Relaxed surfaces of SrCr3O4 (Pm-3n)

Miller indices refer to the conventional cell with roughly a = 5.9 Å. A slab's termination, or an adsorbate's site, needn't be the most stable one. Unless it was free, the lattice is the bulk crystal's, which may come from another functional.

A (211) slab (30 Cr, 40 O and 10 Sr atoms), relaxed in r2SCAN:
80
Lattice="8.1381 0 0 0 9.9671 0 0 0 27.1463" pbc="T T F"
O 1.923 4.203 7.865
O 6.216 9.186 7.865
Cr 7.105 0.684 8.544
Cr 1.033 5.668 8.544
Sr 4.1 4.934 8.691
Sr 4.038 9.918 8.691
O 8.021 2.462 8.823
O 0.117 7.446 8.823
Cr 1.929 2.546 8.896
Cr 6.21 7.53 8.896
O 3.924 2.451 8.99
O 4.214 7.435 8.99
Cr 7.365 4.106 9.572
Cr 0.773 9.089 9.572
O 1.957 0.713 9.978
O 6.181 5.697 9.978
O 6.018 0.83 10.105
O 2.12 5.814 10.105
Cr 4.994 2.487 10.634
Cr 3.144 7.471 10.634
Cr 2.085 4.124 11.208
O 4.071 4.182 11.172
Cr 6.053 9.108 11.208
O 4.067 9.165 11.172
Sr 8.126 1.649 11.263
O 0.037 4.145 11.306
Sr 0.013 6.632 11.263
O 8.101 9.129 11.306
Cr 3.04 0.812 11.753
Cr 5.099 5.796 11.753
O 2.046 2.472 12.372
O 6.098 2.508 12.41
O 2.041 7.491 12.41
O 6.092 7.456 12.372
Cr 7.099 4.152 13.026
Cr 1.039 9.135 13.026
O 0 0.831 13.573
O 4.045 0.831 13.573
Cr 6.082 0.831 13.573
Sr 4.069 3.322 13.573
O 0 5.814 13.573
Cr 2.056 5.814 13.573
O 4.093 5.814 13.573
Sr 4.069 8.306 13.573
Cr 1.039 2.493 14.12
Cr 7.099 7.476 14.12
O 2.041 4.137 14.736
O 6.098 9.121 14.736
O 6.092 4.172 14.775
O 2.046 9.156 14.775
Cr 3.04 0.849 15.393
Cr 5.099 5.832 15.393
O 8.101 2.499 15.841
O 0.037 7.483 15.841
Sr 8.126 0.013 15.883
Cr 6.053 2.52 15.938
Sr 0.013 4.996 15.883
Cr 2.085 7.504 15.938
O 4.067 2.463 15.974
O 4.071 7.446 15.974
Cr 3.144 4.157 16.512
Cr 4.994 9.141 16.512
O 6.018 0.831 17.042
O 2.12 5.814 17.042
O 1.957 0.948 17.168
O 6.181 5.931 17.168
Cr 0.773 2.539 17.574
Cr 7.365 7.523 17.574
O 4.214 4.193 18.156
O 3.924 9.177 18.156
Cr 6.21 4.099 18.25
O 0.117 4.182 18.323
Cr 1.929 9.082 18.25
O 8.021 9.166 18.323
Sr 4.038 1.71 18.455
Sr 4.1 6.694 18.455
Cr 7.105 0.977 18.603
Cr 1.033 5.961 18.603
O 6.216 2.442 19.281
O 1.923 7.426 19.282

A (100) slab (24 Cr, 32 O and 8 Sr atoms), relaxed in r2SCAN:
64
Lattice="8.1381 0 0 0 8.1381 0 0 0 26.909" pbc="T T F"
Sr 8.091 4.025 7.652
Cr 5.941 1.874 8.641
Cr 2.069 6.142 8.651
O 8.021 2.087 9.033
O 6.153 3.955 9.035
O 1.903 4.07 9.017
O 8.135 5.975 9.016
Cr 2.082 1.909 9.065
Cr 5.975 6.154 9.064
O 4.048 1.901 9.186
O 3.971 6.174 9.194
O 2.1 8.043 9.197
O 5.968 8.12 9.188
Sr 4.045 4.047 10.414
Sr 8.112 8.117 10.415
Cr 7.218 3.15 10.604
Cr 0.924 4.997 10.586
Cr 4.965 0.901 10.675
Cr 3.204 7.276 10.679
Cr 2.026 2.032 11.982
O 4.049 2.044 12.043
O 8.135 2.016 11.981
O 2.042 4.078 11.97
O 6.083 4.074 11.981
O 0.01 6.112 11.972
O 4.093 6.095 12.049
Cr 6.101 6.095 11.986
O 6.11 8.12 12.043
O 2.021 0.032 12.053
Sr 8.136 4.067 13.412
Sr 4.066 0 13.496
Cr 7.148 0.988 13.457
Cr 5.054 3.078 13.451
Cr 3.077 5.062 13.456
Cr 0.988 7.143 13.452
O 0.015 2.023 14.865
Cr 2.039 2.035 14.926
O 4.068 2.051 14.927
O 2.044 4.035 14.855
O 6.093 4.085 14.865
O 4.055 6.093 14.936
Cr 6.101 6.11 14.921
O 8.11 6.11 14.858
O 2.023 8.127 14.938
O 6.12 8.131 14.926
Cr 7.237 3.166 16.233
Cr 0.861 4.929 16.229
Cr 4.985 0.917 16.303
Cr 3.141 7.208 16.322
Sr 0.02 0.02 16.494
Sr 4.091 4.088 16.492
O 0.017 2.166 17.722
O 6.235 4.085 17.72
O 1.964 4.162 17.711
O 0.094 6.031 17.714
Cr 1.983 2.158 17.843
Cr 6.228 6.051 17.844
O 6.05 0.112 17.873
O 4.182 1.98 17.874
O 4.068 6.23 17.891
O 2.162 8.135 17.891
Cr 6.262 2.193 18.267
Cr 1.995 6.063 18.256
Sr 4.112 0.042 19.255

A (221) slab (36 Cr, 48 O and 12 Sr atoms, net moment 2 μB), relaxed in r2SCAN with the first 35 atoms held:
96
Lattice="8.1381 0 0 4.069 12.2071 0 0 0 27.8681" pbc="T T F"
Sr 4.069 0 12.016
Cr 3.052 3.052 12.016
Cr 9.155 9.155 12.016
O 2.035 1.356 12.495
O 6.104 1.356 12.495
O 4.069 7.46 12.495
Cr 6.104 7.46 12.495
O 8.138 7.46 12.495
Sr 8.138 2.713 12.975
Cr 9.155 5.764 12.975
Cr 11.19 11.868 12.975
O 2.035 4.069 13.454
O 6.104 4.069 13.454
O 4.069 10.173 13.454
Cr 6.104 10.173 13.454
O 8.138 10.173 13.454
Cr 5.086 2.374 13.934
Sr 4.069 5.425 13.934
Cr 3.052 8.477 13.934
Cr 2.035 0.678 14.414
O 4.069 0.678 14.414
O 8.138 0.678 14.414
O 6.104 6.782 14.414
O 10.173 6.782 14.414
Cr 7.121 5.086 14.893
Sr 8.138 8.138 14.893
Cr 9.155 11.19 14.893
Cr 2.035 3.391 15.373
O 4.069 3.391 15.373
O 8.138 3.391 15.373
O 6.104 9.494 15.373
O 10.173 9.494 15.373
Cr 7.121 1.695 15.852
Cr 5.086 7.799 15.852
Sr 4.069 10.851 15.852
O 6.105 12.053 7.994
Cr 4.966 10.696 8.385
O 4.069 8.881 8.603
O 8.324 8.914 8.778
O 2.136 2.582 8.908
Cr 10.187 8.928 8.902
Cr 2.891 0.929 9.131
Sr 4 4.082 9.054
Cr 5.095 7.339 9.331
O 5.914 5.594 9.633
O 8.221 11.621 9.601
O 2.08 5.331 9.719
O 3.934 11.563 9.689
Cr 10.113 11.459 9.782
Sr 8.159 6.698 9.907
Cr 7.199 9.923 9.975
Cr 9.227 3.626 10.166
O 4.192 2.062 10.523
O 8.084 2.027 10.557
O 10.2 8.109 10.637
O 6.201 8.221 10.602
Cr 6.177 1.935 10.696
Cr 1.006 0.39 10.994
Cr 3.087 6.397 11.039
Sr 4.116 9.512 11.118
O 4.069 4.712 11.511
Cr 6.078 4.769 11.493
O 8.106 4.76 11.5
O 6.106 10.897 11.519
O 10.18 10.842 11.584
O 6.086 0.004 16.308
Cr 2.059 6.069 16.368
O 4.066 6.139 16.36
O 8.162 6.086 16.355
O 6.101 12.172 16.351
Sr 4.031 1.329 16.758
Cr 5.041 4.444 16.83
Cr 7.109 10.48 16.84
O 6.079 2.737 17.229
O 1.943 2.635 17.256
O 4.031 8.793 17.329
Cr 10.168 8.92 17.3
O 8.16 8.832 17.367
Cr 7.008 7.157 17.66
Cr 0.958 0.961 17.907
Sr 8.124 4.15 17.943
Cr 10.272 11.621 18.122
O 2.22 5.251 18.237
O 6.046 5.489 18.152
O 4 11.511 18.288
O 8.255 11.465 18.281
Cr 3.048 3.521 18.526
Cr 5.141 9.906 18.692
Sr 4.111 6.794 18.81
Cr 6.1 1.936 18.97
O 7.971 1.965 19.105
O 6.096 8.198 19.102
O 4.089 2.008 19.255
Cr 3.049 0.255 19.466
Sr 7.988 9.388 19.776
O 6.215 10.92 20.005

A (111) slab (24 Cr, 32 O and 8 Sr atoms, net moment 0.8 μB), relaxed in r2SCAN with the first 24 atoms held:
64
Lattice="8.1381 0 0 4.069 7.0478 0 0 0 27.8588" pbc="T T F"
Sr 8.138 4.699 11.853
Cr 3.052 0.587 12.684
O 4.069 2.349 12.684
Cr 6.104 2.349 12.684
O 8.138 2.349 12.684
Cr 3.052 4.111 12.684
O 6.104 5.873 12.684
O 10.173 5.873 12.684
Sr 0 0 13.514
O 2.035 1.175 14.345
O 6.104 1.175 14.345
Cr 9.155 2.937 14.345
O 4.069 4.699 14.345
Cr 6.104 4.699 14.345
O 8.138 4.699 14.345
Cr 9.155 6.46 14.345
Sr 4.069 2.349 15.175
O 0 0 16.006
Cr 2.035 0 16.006
O 4.069 0 16.006
Cr 7.121 1.762 16.006
O 2.035 3.524 16.006
O 6.104 3.524 16.006
Cr 3.052 5.286 16.006
O 4.097 2.35 7.685
O 8.334 2.404 7.898
O 6.077 5.689 7.889
O 10.025 6.007 7.886
Cr 5.065 0.6 7.974
Cr 2.073 2.363 7.955
Cr 5.107 4.088 7.973
Sr 0.004 0.008 8.329
Cr 7.16 3.021 9.285
Cr 10.071 4.712 9.285
Cr 7.161 6.384 9.292
O 2.072 1.093 9.398
O 6.156 1.238 9.4
O 3.99 4.712 9.389
O 8.14 4.71 9.416
Sr 4.071 2.355 10.254
O 0.001 0.002 10.966
O 4.089 0 11.028
Cr 6.12 0.011 11.024
Cr 1.023 1.738 11.029
O 6.089 3.549 11.036
O 10.161 3.511 11.019
Cr 5.064 5.299 11.028
Sr 8.128 4.678 16.765
O 8.207 2.302 17.64
O 6.025 5.855 17.633
O 10.181 5.951 17.615
Cr 5.055 0.624 17.69
Cr 2.063 2.351 17.695
O 4.069 2.357 17.701
Cr 5.05 4.092 17.707
Sr 8.126 0.037 18.69
Cr 10.066 4.751 19.083
Cr 7.108 6.359 19.108
Cr 7.074 3.03 19.179
O 2.227 1.076 19.316
O 6.056 1.312 19.286
O 3.856 4.623 19.263
O 8.147 4.72 19.398
Sr 4.114 2.401 20.163

A (110) slab (18 Cr, 24 O and 6 Sr atoms), relaxed in r2SCAN:
48
Lattice="5.7545 0 0 0 8.1381 0 0 0 27.6071" pbc="T T F"
O 1.817 4.26 7.771
O 1.061 7.947 7.771
Cr 1.439 6.104 7.947
Cr 0.137 0.97 8.829
Cr 2.74 3.099 8.829
O 4.316 2.035 9.638
Sr 5.692 4.115 9.669
Sr 2.94 8.092 9.669
O 1.439 2.035 9.808
O 1.439 6.104 9.86
O 4.316 6.104 9.938
Cr 2.893 5.049 10.792
Cr 5.739 7.158 10.792
O 1.476 0.023 11.759
O 4.296 0.034 11.769
Cr 1.439 2.035 11.821
Cr 4.316 2.035 11.751
O 1.401 4.046 11.759
O 4.335 4.035 11.769
Cr 0 5.065 12.79
Cr 2.878 7.142 12.79
Sr 0 0 13.804
O 1.439 2.035 13.826
O 4.316 2.035 13.793
Sr 2.877 4.069 13.804
O 1.439 6.104 13.814
O 4.316 6.104 13.781
Cr 2.877 0.996 14.817
Cr 0 3.073 14.817
O 1.419 4.103 15.839
O 4.354 4.092 15.848
Cr 4.316 6.104 15.786
O 1.458 8.104 15.839
O 4.278 8.115 15.848
Cr 1.439 6.104 15.857
Cr 0.016 0.98 16.815
Cr 2.861 3.089 16.815
O 1.439 2.035 17.67
O 4.316 2.035 17.748
O 4.316 6.104 17.8
Sr 2.815 0.046 17.938
Sr 0.063 4.023 17.938
O 1.439 6.104 17.969
Cr 3.014 5.039 18.778
Cr 5.617 7.168 18.778
Cr 4.316 2.035 19.66
O 4.694 0.191 19.837
O 3.938 3.878 19.837
